Relaxed point defects in TiNbZnCuGa4 (P4/mmm)

Each is one defect in a periodic cell, named by the atoms that it adds and removes. Nearby atoms may have rearranged, and its site needn't be the most stable one. Unless it was free, the lattice is the bulk crystal's, which may come from another functional.

One interstitial H atom (Cu4Ga16HNb4Ti4Zn4), relaxed in r2SCAN with the lattice free:
33
Lattice="7.8552 0 0 0 7.9022 0.007 -11.7828 -11.8466 7.6519" pbc="T T T"
Zn 5.894 1.947 0.026
Zn 5.894 5.921 0.006
Ga 1.966 -0.132 1.778
Ga -0.016 -1.989 1.928
Ga 3.948 -1.989 1.928
Ga -1.962 -0.007 1.95
Ga -0.006 1.976 1.919
Ga 3.939 1.976 1.919
Ga -1.962 3.938 1.925
Ga 1.966 3.954 1.92
H 1.966 0.576 3.604
Nb -3.897 -3.946 3.825
Nb -0.026 -3.946 3.825
Cu -5.889 -2.04 3.834
Cu -1.962 -1.942 3.826
Nb -3.997 0.018 3.819
Nb 0.074 0.018 3.819
Cu -1.962 1.945 3.834
Cu -5.889 -5.718 3.889
Ga -1.962 -7.902 5.693
Ga -7.851 -5.928 5.729
Ga -3.927 -5.928 5.729
Ga -1.962 -3.959 5.732
Ga -5.889 -3.921 5.747
Ga -7.87 -1.978 5.722
Ga -3.908 -1.978 5.722
Ga -5.889 -7.979 5.822
Zn -9.817 -5.971 7.609
Zn -9.817 -9.874 7.653
Ti -7.853 -7.912 7.653
Ti -3.926 -7.912 7.653
Ti -7.851 -3.959 7.657
Ti -3.927 -3.959 7.657
